Relaxed structures: R-3c InBO3(10-11) on R-3c TeO3(01-12)

2 cells of InBO3(10-11) on 2 of TeO3(01-12), with [1-210] along [2-1-10]; the film is strained by +0.9% and −2.9% in the plane and +0.8% along its normal. The learned potential PET-MAD placed the film on the substrate, for up to three pairs of terminations. DFT then relaxed up to 6 Å on each side of the interface, with the rest of the substrate held and the rest of the film rigid, and the same atoms of each slab alone.

The interface (18 B, 18 In, 126 O and 24 Te atoms), relaxed in r2SCAN+rVV10:
186
Lattice="4.883 0 0 0 10.3623 0 0 0 53.76" pbc="T T F"
O 1.808 4.127 6.828
O 1.808 9.308 6.828
O 3.468 2.418 7.999
O 3.468 7.599 7.999
O 4.136 5.045 8.101
O 4.136 10.226 8.101
Te 2.454 4.055 8.502
Te 2.454 9.236 8.502
Te 4.869 1.45 8.851
Te 4.869 6.631 8.851
O 1.648 0.573 9.136
O 1.648 5.754 9.136
O 0.911 3.06 9.231
O 0.911 8.241 9.231
O 3.135 3.898 10.369
O 3.135 9.079 10.369
O 4.087 1.294 10.535
O 4.087 6.475 10.535
O 1.568 2.102 11.711
O 0.856 4.711 11.694
O 1.568 7.283 11.711
O 0.856 9.892 11.694
Te 2.444 3.747 12.204
Te 2.444 8.928 12.204
Te 0.004 1.151 12.283
Te 0.004 6.332 12.283
O 3.319 0.186 12.759
O 4.005 2.777 12.759
O 3.319 5.368 12.759
O 4.005 7.958 12.759
O 0.686 1.013 14.034
O 1.755 3.604 14.034
O 0.686 6.194 14.034
O 1.755 8.785 14.034
O 3.319 1.84 15.309
O 4.005 4.431 15.309
O 3.319 7.021 15.309
O 4.005 9.612 15.309
Te 0 0.869 15.808
Te 2.442 3.459 15.808
Te 0 6.05 15.808
Te 2.442 8.64 15.808
O 0.877 2.487 16.307
O 1.564 5.078 16.307
O 0.877 7.668 16.307
O 1.564 10.259 16.307
O 4.196 0.724 17.582
O 3.128 3.314 17.582
O 4.196 5.905 17.582
O 3.128 8.495 17.582
O 1.564 1.551 18.857
O 0.877 4.141 18.857
O 1.564 6.732 18.857
O 0.877 9.323 18.857
Te 0 0.579 19.356
Te 2.442 3.17 19.356
Te 0 5.76 19.356
Te 2.442 8.351 19.356
O 4.005 2.198 19.855
O 3.319 4.788 19.855
O 4.005 7.379 19.855
O 3.319 9.97 19.855
O 0.686 0.434 21.13
O 1.755 3.025 21.13
O 0.686 5.615 21.13
O 1.755 8.206 21.13
O 3.319 1.261 22.405
O 4.005 3.852 22.405
O 3.319 6.443 22.405
O 4.005 9.033 22.405
Te 4.882 0.288 22.919
Te 2.439 2.884 22.889
Te 4.881 5.471 22.915
Te 2.441 8.062 22.922
O 0.872 1.921 23.412
O 1.578 4.51 23.402
O 0.87 7.093 23.428
O 1.566 9.686 23.427
O 4.185 0.128 24.715
O 3.157 2.75 24.659
O 4.196 5.311 24.706
O 3.132 7.931 24.706
O 1.563 0.919 25.872
O 0.854 3.545 25.864
O 1.646 6.094 25.953
O 0.866 8.665 26.003
Te 2.378 2.547 26.369
Te 0.058 5.188 26.477
Te 2.456 7.732 26.501
Te 0.018 10.311 26.493
O 4.066 6.786 26.908
O 3.947 1.627 26.959
O 3.283 9.379 27.031
O 3.368 4.081 27.086
O 1.572 2.448 28.127
O 0.598 4.943 28.256
O 2.007 7.45 28.336
O 0.518 10.287 28.261
In 4.471 3.108 28.933
B 1.89 1.885 29.425
B 2.903 7.345 29.435
O 4.214 7.68 29.419
O 3.187 1.57 29.592
In 3.904 9.919 29.723
O 0.85 2.015 30.261
O 3.882 4.562 30.301
In 0.554 5.994 30.383
O 1.92 9.597 30.375
O 2.37 6.915 30.602
O 1.812 4.332 31.421
B 3.176 4.296 31.494
B 1.21 9.443 31.511
O 4.696 9.449 31.528
O 2.624 1.581 32.397
O 0.152 6.65 32.377
In 0.888 2.718 32.514
In 3.397 7.94 32.548
O 3.934 4.023 32.602
O 1.762 9.174 32.74
B 3.296 1.235 33.5
O 4.696 1.192 33.503
B 0.889 6.364 33.524
O 2.257 6.363 33.498
O 1.596 3.554 34.412
O 4.038 8.736 34.412
In 3.342 4.827 34.551
In 0.901 10.008 34.551
O 2.65 0.916 34.688
O 0.208 6.097 34.688
B 0.907 3.265 35.568
O 4.412 3.265 35.569
O 1.971 8.446 35.569
B 3.349 8.446 35.568
O 0.207 0.431 36.45
O 2.649 5.612 36.45
In 3.344 1.703 36.589
In 0.902 6.884 36.589
O 1.596 2.974 36.726
O 4.037 8.155 36.726
B 0.896 0.141 37.607
O 2.274 0.142 37.608
B 3.338 5.322 37.607
O 4.716 5.323 37.608
O 4.038 2.488 38.487
O 1.596 7.669 38.487
In 0.901 3.76 38.626
In 3.342 8.941 38.626
O 2.65 5.03 38.764
O 0.208 10.212 38.764
O 1.971 2.199 39.645
B 3.349 2.199 39.644
B 0.907 7.38 39.644
O 4.412 7.38 39.645
O 0.207 4.546 40.526
O 2.649 9.727 40.526
In 0.902 0.636 40.664
In 3.344 5.817 40.664
O 4.037 1.907 40.801
O 1.596 7.088 40.801
B 0.893 4.249 41.672
O 2.267 4.284 41.721
B 3.335 9.437 41.683
O 4.712 9.445 41.716
O 1.558 1.547 42.428
O 4.045 6.626 42.588
In 3.334 2.702 42.712
O 0.198 3.935 42.82
In 0.911 7.853 42.755
O 2.628 9.165 42.837
B 0.943 1.208 43.594
O 4.461 1.202 43.76
B 3.425 6.298 43.799
O 2.03 6.357 43.83
O 1.775 0.97 44.645
O 2.642 3.549 44.745
In 0.884 4.773 44.656
O 0.245 8.714 44.651
In 3.372 9.868 44.736
O 4.11 5.938 44.895
B 0.838 9.268 45.781
B 3.329 3.132 45.878
O 4.725 3.28 45.92
O 2.102 9.101 46.16
In 0.975 1.604 46.475
O 4.852 10.188 46.453
O 2.738 2.51 46.937

The strained slab of R-3c InBO3(10-11) alone (18 B, 18 In and 54 O atoms), relaxed in r2SCAN+rVV10:
90
Lattice="4.883 0 0 0 10.3623 0 0 0 32" pbc="T T F"
O 0.282 2.939 6.694
In 3.38 3.824 7.122
O 2.389 5.61 7.173
O 4.525 6.725 7.463
O 2.262 2.156 7.713
B 0.865 2.303 7.749
B 3.26 6.542 7.835
O 1.645 9.852 8.712
O 0.175 1.88 8.881
O 4.187 4.463 8.95
In 0.907 5.92 8.867
In 3.3 0.654 8.956
O 2.659 7.083 8.97
O 4.448 9.44 9.784
B 0.96 9.5 9.812
O 1.995 4.237 9.852
B 3.363 4.226 10.007
O 2.621 1.504 10.784
O 0.166 6.632 10.768
In 0.87 2.728 10.89
In 3.329 7.941 10.85
O 1.583 9.178 11.025
O 3.984 3.894 11.175
B 3.311 1.186 11.934
O 4.686 1.154 11.891
B 0.871 6.359 11.922
O 2.249 6.353 11.895
O 1.572 3.526 12.803
O 4.013 8.707 12.803
In 3.318 4.798 12.942
In 0.876 9.979 12.942
O 2.625 0.887 13.08
O 0.184 6.068 13.08
B 0.883 3.236 13.96
O 4.388 3.236 13.961
O 1.946 8.417 13.961
B 3.325 8.417 13.96
O 0.183 0.402 14.842
O 2.625 5.583 14.842
In 3.32 1.674 14.98
In 0.878 6.855 14.98
O 1.572 2.945 15.117
O 4.013 8.126 15.117
B 0.872 0.112 15.999
O 2.25 0.113 15.999
B 3.314 5.293 15.999
O 4.692 5.294 15.999
O 4.013 2.459 16.879
O 1.572 7.64 16.879
In 0.876 3.731 17.018
In 3.318 8.912 17.018
O 2.625 5.001 17.156
O 0.184 10.183 17.156
O 1.946 2.17 18.037
B 3.325 2.17 18.036
B 0.883 7.351 18.036
O 4.388 7.351 18.037
O 0.183 4.517 18.918
O 2.625 9.698 18.918
In 0.878 0.607 19.056
In 3.32 5.789 19.056
O 4.013 1.878 19.193
O 1.572 7.059 19.193
B 0.869 4.22 20.063
O 2.243 4.255 20.112
B 3.311 9.408 20.075
O 4.688 9.416 20.108
O 1.534 1.518 20.819
O 4.021 6.597 20.98
In 3.31 2.673 21.104
In 0.887 7.824 21.147
O 0.174 3.906 21.212
O 2.604 9.136 21.228
B 0.919 1.179 21.986
O 4.437 1.173 22.151
O 2.006 6.328 22.222
B 3.401 6.269 22.191
O 1.751 0.941 23.036
In 0.86 4.744 23.047
O 0.221 8.685 23.043
O 2.618 3.52 23.137
In 3.348 9.839 23.128
O 4.086 5.909 23.287
B 0.814 9.239 24.172
B 3.305 3.103 24.27
O 4.701 3.251 24.311
O 2.078 9.072 24.552
O 4.827 10.159 24.845
In 0.951 1.575 24.867
O 2.714 2.481 25.329
